Relaxed structures from a DFT study of an adlayer of ScCp on Sc/Si-terminated ScSi(010) (axes c < a < b)

They can include metastable forms and reference structures, such as a clean host or a free molecule. Learned potentials proposed many of the starting structures, and made any amorphous part.

A slab (C20H20Sc48Si44, net moment 0.9 μB), relaxed in rev-vdW-DF2 with the first 44 atoms held:
132
Lattice="13.552 0 0 -4.034 11.804 0 0 0 27.5" pbc="T T F"
Sc 0.741 0.536 6
Sc 8.998 1.61 6
Sc 3.703 2.683 6
Sc 11.96 3.756 6
Sc 6.666 4.829 6
Sc 1.371 5.902 6
Sc 9.628 6.975 6
Sc 4.334 8.048 6
Sc -0.961 9.121 6
Sc 7.296 10.194 6
Sc 2.001 11.267 6
Si 3.388 0 6.562
Si 11.645 1.073 6.562
Si 6.35 2.146 6.562
Si 1.056 3.219 6.562
Si 9.313 4.292 6.562
Si 4.018 5.365 6.562
Si -1.276 6.439 6.562
Si 6.981 7.512 6.562
Si 1.686 8.585 6.562
Si 9.943 9.658 6.562
Si 4.649 10.731 6.562
Si 10.164 0 8.182
Si 4.869 1.073 8.182
Si -0.425 2.146 8.182
Si 7.832 3.219 8.182
Si 2.537 4.292 8.182
Si 10.794 5.365 8.182
Si 5.5 6.439 8.182
Si 0.205 7.512 8.182
Si 8.462 8.585 8.182
Si 3.167 9.658 8.182
Si -2.127 10.731 8.182
Sc 7.517 0.536 8.744
Sc 2.222 1.61 8.744
Sc 10.479 2.683 8.744
Sc 5.184 3.756 8.744
Sc -0.11 4.829 8.744
Sc 8.147 5.902 8.744
Sc 2.852 6.975 8.744
Sc -2.442 8.048 8.744
Sc 5.815 9.121 8.744
Sc 0.52 10.194 8.744
Sc 8.777 11.267 8.744
Sc 4.849 1.072 10.929
Sc -0.412 2.141 10.948
Sc 7.833 3.227 10.915
Sc 2.524 4.294 10.948
Sc 10.804 5.371 10.939
Sc 5.479 6.44 10.934
Sc 8.464 8.602 10.928
Sc 3.168 9.638 10.934
Sc 6.15 11.798 10.935
Sc 0.214 7.507 10.953
Sc -2.121 10.741 10.954
Si 7.514 0.525 11.456
Si 2.217 1.606 11.527
Si 10.504 2.688 11.482
Si 5.167 3.756 11.476
Si -0.112 4.829 11.518
Si 8.136 5.919 11.462
Si 2.845 6.974 11.531
Si -2.434 8.056 11.496
Si 5.814 9.118 11.498
Si 0.526 10.193 11.514
Si 8.793 11.272 11.531
Si 9.016 1.621 13.021
Si 6.637 4.842 13.072
Si 9.621 6.984 13.102
Si -0.962 9.117 13.147
Si 7.303 10.168 13.124
Si 2.025 11.277 13.126
Si 0.747 0.523 13.219
Si 3.704 2.681 13.166
Si 11.954 3.748 13.175
Si 1.369 5.915 13.199
Si 4.328 8.071 13.165
Sc 3.461 0.004 13.643
Sc 6.394 2.159 13.594
Sc 1.048 3.222 13.587
Sc 9.268 4.306 13.646
Sc 4.046 5.363 13.645
Sc -1.312 6.426 13.627
Sc 6.988 7.486 13.628
Sc 1.701 8.645 13.648
Sc 4.649 10.766 13.635
Sc 11.594 1.06 13.674
Sc 9.93 9.612 13.654
H 7.501 11.659 15.578
Sc 8.804 1.804 15.663
Sc 6.65 4.549 15.715
H 3.7 6.268 15.73
Sc 9.431 6.828 15.737
H 5.334 10.233 15.719
H -1.07 11.053 15.692
Sc 2.259 11.643 15.798
H 9.879 10.21 15.859
C 10.612 0.282 16.024
H 0.495 8.897 15.964
C 5.343 11.284 16.083
C -0.108 11.047 16.239
H 3.628 3.592 16.326
C 4.441 5.686 16.306
C 9.739 9.251 16.389
C 0.664 9.858 16.464
C 4.325 4.328 16.726
H 7.522 9.254 16.729
H -1.703 8.635 16.839
H 5.761 7.347 17.03
C -2.767 8.509 17.019
C 8.499 8.832 16.962
C 5.47 6.3 17.083
C 4.29 0.187 17.246
C 10.616 1.126 17.191
C 4.622 11.714 17.269
H 3.873 1.185 17.357
H 11.392 1.849 17.438
C 1.491 10.085 17.592
C 5.286 4.102 17.738
H 3.817 11.165 17.758
C 9.438 0.912 17.92
C 8.781 7.831 17.919
C 5.984 5.321 17.968
C 10.189 7.628 17.952
H 2.193 9.367 18.014
C 1.24 11.399 18.071
H 5.466 3.155 18.242
H 8.045 7.308 18.525
H 10.719 6.917 18.583
H 6.776 5.466 18.699
H 9.144 1.45 18.821
H 5.765 0.073 18.917

A slab (C25H25Sc49Si44), relaxed in rev-vdW-DF2 with the first 44 atoms held:
143
Lattice="13.552 0 0 -4.034 11.804 0 0 0 27.5" pbc="T T F"
Sc 0.741 0.536 6
Sc 8.998 1.61 6
Sc 3.703 2.683 6
Sc 11.96 3.756 6
Sc 6.666 4.829 6
Sc 1.371 5.902 6
Sc 9.628 6.975 6
Sc 4.334 8.048 6
Sc -0.961 9.121 6
Sc 7.296 10.194 6
Sc 2.001 11.267 6
Si 3.388 0 6.562
Si 11.645 1.073 6.562
Si 6.35 2.146 6.562
Si 1.056 3.219 6.562
Si 9.313 4.292 6.562
Si 4.018 5.365 6.562
Si -1.276 6.439 6.562
Si 6.981 7.512 6.562
Si 1.686 8.585 6.562
Si 9.943 9.658 6.562
Si 4.649 10.731 6.562
Si 10.164 0 8.182
Si 4.869 1.073 8.182
Si -0.425 2.146 8.182
Si 7.832 3.219 8.182
Si 2.537 4.292 8.182
Si 10.794 5.365 8.182
Si 5.5 6.439 8.182
Si 0.205 7.512 8.182
Si 8.462 8.585 8.182
Si 3.167 9.658 8.182
Si -2.127 10.731 8.182
Sc 7.517 0.536 8.744
Sc 2.222 1.61 8.744
Sc 10.479 2.683 8.744
Sc 5.184 3.756 8.744
Sc -0.11 4.829 8.744
Sc 8.147 5.902 8.744
Sc 2.852 6.975 8.744
Sc -2.442 8.048 8.744
Sc 5.815 9.121 8.744
Sc 0.52 10.194 8.744
Sc 8.777 11.267 8.744
Sc 4.843 1.075 10.936
Sc -0.412 2.145 10.941
Sc 7.825 3.22 10.915
Sc 10.798 5.37 10.928
Sc 5.488 6.434 10.938
Sc 0.228 7.521 10.945
Sc 8.469 8.6 10.932
Sc 3.174 9.641 10.948
Sc 6.143 11.783 10.93
Sc 2.528 4.294 10.95
Sc -2.121 10.745 10.952
Si 7.512 0.521 11.461
Si 2.208 1.617 11.54
Si 10.489 2.672 11.457
Si 5.164 3.757 11.486
Si -0.106 4.835 11.496
Si 8.137 5.911 11.471
Si 2.856 6.971 11.525
Si -2.424 8.057 11.485
Si 5.824 9.108 11.51
Si 0.527 10.204 11.516
Si 8.791 11.274 11.527
Si 9.01 1.603 13.03
Si 11.968 3.742 13.083
Si 6.645 4.838 13.091
Si 9.63 6.986 13.083
Si -0.954 9.114 13.146
Si 7.314 10.177 13.136
Si 0.732 0.526 13.213
Si 3.685 2.684 13.184
Si 1.388 5.918 13.163
Si 4.344 8.061 13.178
Si 2.012 11.27 13.158
Sc 3.437 0.004 13.634
Sc 6.383 2.154 13.583
Sc -1.304 6.41 13.628
Sc 1.703 8.627 13.632
Sc 9.946 9.61 13.646
Sc 4.642 10.763 13.631
Sc 11.602 1.084 13.671
Sc 0.992 3.228 13.668
Sc 9.308 4.294 13.699
Sc 4.055 5.359 13.657
Sc 7.006 7.483 13.652
H 5.764 10.291 15.511
Sc 8.83 1.756 15.672
Sc 11.768 3.847 15.738
Sc 6.695 4.489 15.734
H 3.798 6.298 15.732
Sc 9.663 6.715 15.727
H -1.303 11.246 15.687
H 9.702 10.136 15.83
Sc 1.999 11.773 15.796
H 1.361 2.625 15.906
H 1.131 5.359 16.012
H 0.259 9.092 16.115
C 5.57 11.204 16.102
H 11.694 0.209 16.216
H 3.616 3.608 16.253
C 4.501 5.668 16.305
C 9.622 9.162 16.347
C -0.351 11.252 16.255
C 0.584 3.218 16.418
C 10.649 0.272 16.537
H 7.395 8.93 16.489
C 0.526 4.636 16.556
C 0.388 10.067 16.591
C 4.33 4.306 16.685
C 8.385 8.607 16.807
C 4.422 11.434 16.934
H -1.82 8.799 17.017
C 5.536 6.226 17.119
H 5.849 7.267 17.111
C -2.876 8.558 17.099
H 3.616 10.699 17.061
C 4.045 0.456 17.204
H 3.639 1.465 17.239
C -0.329 2.651 17.358
H -0.47 1.587 17.535
C -0.438 4.94 17.547
C 10.153 1.007 17.659
C 5.261 4.02 17.711
C 1.206 10.364 17.705
C 8.684 7.668 17.823
C 8.824 0.61 17.908
H -0.707 5.94 17.878
C 5.993 5.207 17.992
C 10.092 7.636 17.999
C -0.949 3.715 18.06
C 0.976 11.718 18.08
H 10.705 1.748 18.231
H 5.392 3.057 18.198
H 1.88 9.667 18.202
H 7.962 7.075 18.375
H 8.176 1.006 18.688
H 10.631 7.002 18.701
H 6.767 5.303 18.75
H 5.496 0.438 18.902
H 11.872 3.621 18.861

A slab (C25H25Sc49Si44), relaxed in rev-vdW-DF2 with the first 44 atoms held:
143
Lattice="13.552 0 0 -4.034 11.804 0 0 0 27.5" pbc="T T F"
Sc 0.741 0.536 6
Sc 8.998 1.61 6
Sc 3.703 2.683 6
Sc 11.96 3.756 6
Sc 6.666 4.829 6
Sc 1.371 5.902 6
Sc 9.628 6.975 6
Sc 4.334 8.048 6
Sc -0.961 9.121 6
Sc 7.296 10.194 6
Sc 2.001 11.267 6
Si 3.388 0 6.562
Si 11.645 1.073 6.562
Si 6.35 2.146 6.562
Si 1.056 3.219 6.562
Si 9.313 4.292 6.562
Si 4.018 5.365 6.562
Si -1.276 6.439 6.562
Si 6.981 7.512 6.562
Si 1.686 8.585 6.562
Si 9.943 9.658 6.562
Si 4.649 10.731 6.562
Si 10.164 0 8.182
Si 4.869 1.073 8.182
Si -0.425 2.146 8.182
Si 7.832 3.219 8.182
Si 2.537 4.292 8.182
Si 10.794 5.365 8.182
Si 5.5 6.439 8.182
Si 0.205 7.512 8.182
Si 8.462 8.585 8.182
Si 3.167 9.658 8.182
Si -2.127 10.731 8.182
Sc 7.517 0.536 8.744
Sc 2.222 1.61 8.744
Sc 10.479 2.683 8.744
Sc 5.184 3.756 8.744
Sc -0.11 4.829 8.744
Sc 8.147 5.902 8.744
Sc 2.852 6.975 8.744
Sc -2.442 8.048 8.744
Sc 5.815 9.121 8.744
Sc 0.52 10.194 8.744
Sc 8.777 11.267 8.744
Sc 4.842 1.075 10.936
Sc -0.413 2.145 10.941
Sc 7.825 3.221 10.915
Sc 10.797 5.371 10.928
Sc 5.487 6.434 10.938
Sc 0.228 7.521 10.945
Sc 8.468 8.6 10.932
Sc 3.173 9.641 10.948
Sc 6.142 11.783 10.93
Sc 2.528 4.295 10.95
Sc -2.122 10.745 10.952
Si 7.511 0.522 11.461
Si 2.208 1.618 11.539
Si 10.488 2.672 11.458
Si 5.164 3.757 11.486
Si -0.107 4.835 11.496
Si 8.137 5.912 11.471
Si 2.856 6.971 11.526
Si -2.425 8.057 11.485
Si 5.823 9.108 11.51
Si 0.527 10.204 11.516
Si 8.79 11.274 11.527
Si 9.01 1.604 13.03
Si 11.967 3.742 13.084
Si 6.645 4.838 13.091
Si 9.63 6.987 13.083
Si -0.955 9.114 13.146
Si 7.313 10.178 13.136
Si 0.732 0.527 13.213
Si 3.684 2.685 13.184
Si 1.388 5.918 13.164
Si 4.343 8.061 13.178
Si 2.011 11.271 13.159
Sc 3.436 0.005 13.634
Sc 6.383 2.155 13.583
Sc -1.305 6.41 13.628
Sc 1.702 8.627 13.631
Sc 9.946 9.611 13.645
Sc 4.64 10.764 13.63
Sc 11.601 1.084 13.671
Sc 0.991 3.229 13.664
Sc 9.307 4.295 13.7
Sc 4.054 5.359 13.656
Sc 7.006 7.484 13.652
H 5.738 10.28 15.514
Sc 8.829 1.756 15.672
Sc 11.766 3.849 15.739
Sc 6.694 4.49 15.734
H 3.789 6.288 15.729
Sc 9.663 6.718 15.727
H -1.313 11.273 15.691
H 9.708 10.14 15.825
Sc 1.995 11.776 15.797
H 1.39 2.697 15.895
H 1.091 5.419 16.046
H 0.236 9.106 16.113
C 5.555 11.2 16.1
H 11.688 0.185 16.197
H 3.62 3.6 16.256
C 4.497 5.663 16.302
C 9.619 9.167 16.341
C -0.359 11.27 16.258
C 0.592 3.26 16.409
C 10.646 0.26 16.525
H 7.39 8.941 16.461
C 0.503 4.673 16.577
C 0.371 10.079 16.591
C 4.331 4.302 16.687
C 8.376 8.615 16.79
C 4.418 11.44 16.942
H -1.831 8.802 17.035
C 5.53 6.227 17.113
H 5.838 7.27 17.101
C -2.888 8.563 17.106
H 3.605 10.713 17.079
C 4.045 0.47 17.207
H 3.646 1.482 17.245
C -0.308 2.653 17.337
H -0.424 1.582 17.492
C -0.466 4.934 17.574
C 10.166 1 17.651
C 5.263 4.022 17.713
C 1.193 10.369 17.704
C 8.663 7.679 17.811
C 8.836 0.614 17.911
H -0.759 5.921 17.925
C 5.991 5.213 17.989
C 10.069 7.644 18.002
C -0.95 3.688 18.061
C 0.973 11.724 18.081
H 10.73 1.736 18.217
H 5.399 3.061 18.203
H 1.863 9.666 18.199
H 7.933 7.09 18.358
H 8.198 1.017 18.696
H 6.765 5.314 18.747
H 10.598 7.012 18.713
H 5.498 0.439 18.904
H 11.874 3.562 18.86

A slab (C25H25Sc49Si44), relaxed in rev-vdW-DF2 with the first 44 atoms held:
143
Lattice="13.552 0 0 -4.034 11.804 0 0 0 27.5" pbc="T T F"
Sc 0.741 0.536 6
Sc 8.998 1.61 6
Sc 3.703 2.683 6
Sc 11.96 3.756 6
Sc 6.666 4.829 6
Sc 1.371 5.902 6
Sc 9.628 6.975 6
Sc 4.334 8.048 6
Sc -0.961 9.121 6
Sc 7.296 10.194 6
Sc 2.001 11.267 6
Si 3.388 0 6.562
Si 11.645 1.073 6.562
Si 6.35 2.146 6.562
Si 1.056 3.219 6.562
Si 9.313 4.292 6.562
Si 4.018 5.365 6.562
Si -1.276 6.439 6.562
Si 6.981 7.512 6.562
Si 1.686 8.585 6.562
Si 9.943 9.658 6.562
Si 4.649 10.731 6.562
Si 10.164 0 8.182
Si 4.869 1.073 8.182
Si -0.425 2.146 8.182
Si 7.832 3.219 8.182
Si 2.537 4.292 8.182
Si 10.794 5.365 8.182
Si 5.5 6.439 8.182
Si 0.205 7.512 8.182
Si 8.462 8.585 8.182
Si 3.167 9.658 8.182
Si -2.127 10.731 8.182
Sc 7.517 0.536 8.744
Sc 2.222 1.61 8.744
Sc 10.479 2.683 8.744
Sc 5.184 3.756 8.744
Sc -0.11 4.829 8.744
Sc 8.147 5.902 8.744
Sc 2.852 6.975 8.744
Sc -2.442 8.048 8.744
Sc 5.815 9.121 8.744
Sc 0.52 10.194 8.744
Sc 8.777 11.267 8.744
Sc 4.842 1.075 10.935
Sc -0.414 2.144 10.942
Sc 7.823 3.22 10.916
Sc 10.796 5.37 10.928
Sc 5.487 6.434 10.938
Sc 0.228 7.52 10.944
Sc 8.467 8.599 10.932
Sc 3.173 9.64 10.948
Sc 6.142 11.783 10.931
Sc 2.527 4.294 10.95
Sc -2.122 10.745 10.951
Si 7.511 0.521 11.461
Si 2.207 1.617 11.539
Si 10.487 2.672 11.458
Si 5.164 3.756 11.487
Si -0.107 4.835 11.496
Si 8.135 5.911 11.472
Si 2.856 6.97 11.527
Si -2.425 8.057 11.482
Si 5.822 9.107 11.511
Si 0.526 10.203 11.514
Si 8.789 11.274 11.526
Si 9.008 1.603 13.031
Si 11.966 3.742 13.085
Si 6.643 4.838 13.095
Si 9.63 6.986 13.081
Si -0.956 9.113 13.141
Si 7.311 10.179 13.134
Si 0.731 0.527 13.214
Si 3.683 2.683 13.182
Si 1.388 5.917 13.165
Si 4.344 8.059 13.183
Si 2.01 11.269 13.154
Sc 3.437 0.003 13.634
Sc 6.38 2.151 13.586
Sc -1.304 6.41 13.627
Sc 1.7 8.629 13.635
Sc 9.946 9.611 13.642
Sc 4.64 10.762 13.63
Sc 11.601 1.084 13.671
Sc 0.99 3.228 13.664
Sc 9.306 4.295 13.701
Sc 4.054 5.357 13.656
Sc 7.008 7.485 13.657
H 5.736 10.285 15.52
Sc 8.826 1.758 15.673
Sc 11.764 3.852 15.739
Sc 6.691 4.488 15.74
Sc 9.671 6.721 15.722
H -1.311 11.28 15.701
H 3.734 6.197 15.758
H 9.522 10.149 15.778
Sc 2.002 11.745 15.792
H 1.399 2.742 15.909
H 1.067 5.458 16.047
H 0.202 9.074 16.039
C 5.559 11.206 16.106
H 11.693 0.195 16.179
H 3.653 3.501 16.256
C 4.464 5.59 16.322
C 9.498 9.174 16.3
C -0.352 11.242 16.258
C 0.592 3.296 16.418
H 7.283 8.829 16.412
C 10.653 0.27 16.515
C 0.367 10.031 16.542
C 0.487 4.709 16.581
C 4.338 4.222 16.697
C 8.285 8.555 16.745
H -1.939 8.937 17.014
C 4.431 11.448 16.96
C 5.48 6.178 17.139
H 5.757 7.229 17.135
C 10.569 8.641 17.08
H 3.618 10.725 17.109
C 4.075 0.404 17.238
H 3.688 1.417 17.317
C -0.302 2.683 17.348
H -0.408 1.611 17.505
C 10.185 1.015 17.642
C -0.487 4.963 17.575
C 5.278 3.962 17.721
C 1.205 10.272 17.655
C 8.616 7.652 17.784
C 8.858 0.629 17.918
H -0.791 5.948 17.922
C 5.971 5.171 18.006
C 10.02 7.702 17.985
C -0.957 3.713 18.066
H 1.872 9.544 18.114
C 1.006 11.615 18.083
H 10.753 1.754 18.198
H 5.443 3.001 18.202
H 7.918 7.029 18.334
H 8.227 1.036 18.707
H 10.58 7.109 18.707
H 6.74 5.289 18.766
H 5.545 0.294 18.918
H 11.866 3.582 18.864

A slab (C25H25Sc49Si44), relaxed in rev-vdW-DF2 with the first 44 atoms held:
143
Lattice="13.552 0 0 -4.034 11.804 0 0 0 27.5" pbc="T T F"
Sc 0.741 0.536 6
Sc 8.998 1.61 6
Sc 3.703 2.683 6
Sc 11.96 3.756 6
Sc 6.666 4.829 6
Sc 1.371 5.902 6
Sc 9.628 6.975 6
Sc 4.334 8.048 6
Sc -0.961 9.121 6
Sc 7.296 10.194 6
Sc 2.001 11.267 6
Si 3.388 0 6.562
Si 11.645 1.073 6.562
Si 6.35 2.146 6.562
Si 1.056 3.219 6.562
Si 9.313 4.292 6.562
Si 4.018 5.365 6.562
Si -1.276 6.439 6.562
Si 6.981 7.512 6.562
Si 1.686 8.585 6.562
Si 9.943 9.658 6.562
Si 4.649 10.731 6.562
Si 10.164 0 8.182
Si 4.869 1.073 8.182
Si -0.425 2.146 8.182
Si 7.832 3.219 8.182
Si 2.537 4.292 8.182
Si 10.794 5.365 8.182
Si 5.5 6.439 8.182
Si 0.205 7.512 8.182
Si 8.462 8.585 8.182
Si 3.167 9.658 8.182
Si -2.127 10.731 8.182
Sc 7.517 0.536 8.744
Sc 2.222 1.61 8.744
Sc 10.479 2.683 8.744
Sc 5.184 3.756 8.744
Sc -0.11 4.829 8.744
Sc 8.147 5.902 8.744
Sc 2.852 6.975 8.744
Sc -2.442 8.048 8.744
Sc 5.815 9.121 8.744
Sc 0.52 10.194 8.744
Sc 8.777 11.267 8.744
Sc 4.844 1.076 10.936
Sc -0.412 2.145 10.941
Sc 7.826 3.221 10.915
Sc 2.529 4.295 10.95
Sc 10.799 5.372 10.928
Sc 5.489 6.434 10.938
Sc 0.229 7.522 10.945
Sc 8.47 8.6 10.932
Sc 3.175 9.641 10.948
Sc 6.145 11.784 10.93
Sc -2.119 10.746 10.952
Si 7.513 0.522 11.461
Si 2.21 1.618 11.539
Si 10.49 2.673 11.458
Si 5.166 3.757 11.487
Si -0.105 4.836 11.496
Si 8.139 5.912 11.471
Si 2.857 6.971 11.526
Si -2.423 8.058 11.485
Si 5.825 9.108 11.51
Si 0.529 10.205 11.516
Si 8.792 11.274 11.527
Si 9.011 1.605 13.03
Si 11.969 3.743 13.085
Si 6.647 4.838 13.09
Si 9.632 6.988 13.084
Si -0.952 9.115 13.145
Si 7.315 10.178 13.135
Si 0.734 0.527 13.214
Si 3.687 2.685 13.184
Si 1.39 5.918 13.165
Si 4.345 8.061 13.179
Si 2.013 11.271 13.157
Sc 3.44 0.005 13.636
Sc 6.385 2.154 13.586
Sc -1.303 6.411 13.628
Sc 1.704 8.629 13.632
Sc 9.949 9.611 13.644
Sc 4.643 10.763 13.627
Sc 11.604 1.085 13.672
Sc 0.993 3.23 13.66
Sc 9.31 4.296 13.7
Sc 4.056 5.359 13.655
Sc 7.007 7.484 13.653
H 5.721 10.276 15.516
Sc 8.837 1.759 15.672
Sc 11.767 3.855 15.741
Sc 6.705 4.495 15.734
H 3.776 6.253 15.741
Sc 9.666 6.723 15.729
H -1.298 11.269 15.7
H 9.781 10.142 15.83
Sc 2.011 11.762 15.795
H 1.435 2.828 15.894
H 11.702 0.17 16.143
H 1.025 5.527 16.073
H 0.241 9.09 16.087
C 5.558 11.205 16.095
H 3.655 3.568 16.288
C 4.501 5.644 16.31
C 9.662 9.171 16.344
C -0.342 11.255 16.262
C 0.606 3.348 16.405
H 7.427 8.992 16.436
C 10.666 0.26 16.489
C 0.466 4.755 16.596
C 0.387 10.057 16.575
C 4.357 4.285 16.709
C 8.402 8.647 16.779
C 4.445 11.456 16.966
C 5.532 6.231 17.107
H 5.826 7.277 17.082
C -2.868 8.544 17.121
H -1.805 8.762 17.064
H 3.626 10.742 17.125
C 4.071 0.441 17.222
H 3.676 1.453 17.276
C -0.267 2.693 17.326
H -0.346 1.616 17.461
C 10.22 1.007 17.624
C -0.509 4.963 17.599
C 5.3 4.028 17.731
C 1.216 10.329 17.687
C 8.656 7.705 17.803
C 8.894 0.633 17.919
C 6.014 5.231 17.989
H -0.839 5.933 17.966
C 10.058 7.641 18.012
C -0.946 3.692 18.067
C 1.003 11.68 18.084
H 10.803 1.74 18.173
H 5.454 3.073 18.228
H 1.886 9.617 18.167
H 7.907 7.134 18.341
H 8.278 1.046 18.716
H 6.794 5.348 18.738
H 10.564 6.999 18.732
H 5.534 0.382 18.91
H 11.885 3.528 18.865

A slab (C30H30Sc50Si44), relaxed in rev-vdW-DF2 with the first 44 atoms held:
154
Lattice="13.552 0 0 -4.034 11.804 0 0 0 27.5" pbc="T T F"
Sc 0.741 0.536 6
Sc 8.998 1.61 6
Sc 3.703 2.683 6
Sc 11.96 3.756 6
Sc 6.666 4.829 6
Sc 1.371 5.902 6
Sc 9.628 6.975 6
Sc 4.334 8.048 6
Sc -0.961 9.121 6
Sc 7.296 10.194 6
Sc 2.001 11.267 6
Si 3.388 0 6.562
Si 11.645 1.073 6.562
Si 6.35 2.146 6.562
Si 1.056 3.219 6.562
Si 9.313 4.292 6.562
Si 4.018 5.365 6.562
Si -1.276 6.439 6.562
Si 6.981 7.512 6.562
Si 1.686 8.585 6.562
Si 9.943 9.658 6.562
Si 4.649 10.731 6.562
Si 10.164 0 8.182
Si 4.869 1.073 8.182
Si -0.425 2.146 8.182
Si 7.832 3.219 8.182
Si 2.537 4.292 8.182
Si 10.794 5.365 8.182
Si 5.5 6.439 8.182
Si 0.205 7.512 8.182
Si 8.462 8.585 8.182
Si 3.167 9.658 8.182
Si -2.127 10.731 8.182
Sc 7.517 0.536 8.744
Sc 2.222 1.61 8.744
Sc 10.479 2.683 8.744
Sc 5.184 3.756 8.744
Sc -0.11 4.829 8.744
Sc 8.147 5.902 8.744
Sc 2.852 6.975 8.744
Sc -2.442 8.048 8.744
Sc 5.815 9.121 8.744
Sc 0.52 10.194 8.744
Sc 8.777 11.267 8.744
Sc 10.168 0.005 10.925
Sc 4.859 1.058 10.937
Sc -0.423 2.157 10.949
Sc 7.832 3.22 10.927
Sc 2.535 4.282 10.949
Sc 10.805 5.381 10.937
Sc 5.496 6.435 10.925
Sc 0.214 7.503 10.943
Sc 8.462 8.604 10.927
Sc 3.168 9.639 10.927
Sc -2.136 10.74 10.943
Si 7.523 0.517 11.492
Si 2.216 1.618 11.522
Si 10.485 2.694 11.488
Si 5.179 3.745 11.488
Si -0.104 4.821 11.522
Si 8.141 5.922 11.492
Si 2.863 6.956 11.499
Si -2.433 8.062 11.496
Si 5.815 9.122 11.486
Si 0.511 10.181 11.496
Si 8.767 11.287 11.499
Si 0.693 0.548 13.135
Si 9.009 1.609 13.085
Si 6.655 4.83 13.085
Si 1.419 5.892 13.135
Si 9.641 7.001 13.123
Si 4.358 8.046 13.112
Si 7.272 10.198 13.113
Si 1.989 11.243 13.123
Si 3.698 2.676 13.155
Si 11.966 3.764 13.155
Si -0.961 9.122 13.191
Sc 3.405 0.024 13.604
Sc -1.293 6.416 13.603
Sc 1.698 8.607 13.591
Sc 9.932 9.637 13.59
Sc 11.603 1.104 13.675
Sc 6.363 2.088 13.707
Sc 1.056 3.22 13.718
Sc 9.301 4.351 13.707
Sc 4.061 5.335 13.675
Sc 7.006 7.496 13.654
Sc 4.624 10.747 13.654
H -0.003 6.738 15.44
H -1.924 11.513 15.442
H 2.289 7.846 15.508
H 9.344 10.399 15.509
H 4.012 6.662 15.599
H 7.62 11.586 15.602
Sc 8.992 1.878 15.733
Sc 6.673 4.563 15.733
Sc 4.105 2.318 15.821
Sc 11.56 4.123 15.821
Sc 9.689 6.982 15.805
Sc 1.941 11.263 15.804
H 0.933 2.038 15.986
H 1.181 4.411 15.978
C 2.526 0.469 16.13
C -0.416 5.975 16.128
C 2.287 8.789 16.098
H 7.161 8.991 16.055
H 4.471 9.257 16.055
C 9.345 9.457 16.098
C 11.036 0.425 16.242
C 4.63 6.017 16.239
C 1.855 1.685 16.466
H 12.352 2.177 16.49
H 3.312 4.266 16.488
C 0.259 4.761 16.462
C 8.135 8.809 16.516
C 3.496 9.438 16.515
C 11.36 1.738 16.695
C 4.304 4.704 16.692
C 5.714 6.493 17.017
H 6.11 7.498 16.968
H 0.253 8.742 17.028
C 1.274 9.118 17.046
C 10.358 9.127 17.046
H -2.172 9.502 17.028
H 5.522 10.747 16.97
C 5.917 11.753 17.019
C 3.52 0.235 17.124
C -1.408 6.206 17.125
H -1.951 7.139 17.258
H 0.026 11.104 17.255
C 2.452 2.189 17.662
C -0.334 4.254 17.658
C 8.421 8.083 17.7
C 3.21 10.164 17.699
C 10.475 2.059 17.771
C 5.188 4.383 17.77
C 9.601 0.959 17.955
C 6.063 5.483 17.954
C 9.782 8.281 18.024
C 1.849 9.964 18.023
C 3.474 1.295 18.061
C -1.357 5.145 18.061
H 2.179 3.102 18.185
H -0.056 3.341 18.18
H 7.724 7.496 18.288
H 3.906 10.751 18.288
H 10.479 2.972 18.363
H 5.183 3.471 18.362
H 8.81 0.907 18.701
H 6.853 5.534 18.701
H 4.118 1.403 18.932
H 11.554 5.035 18.933
H 10.293 7.853 18.886
H 1.338 10.392 18.885
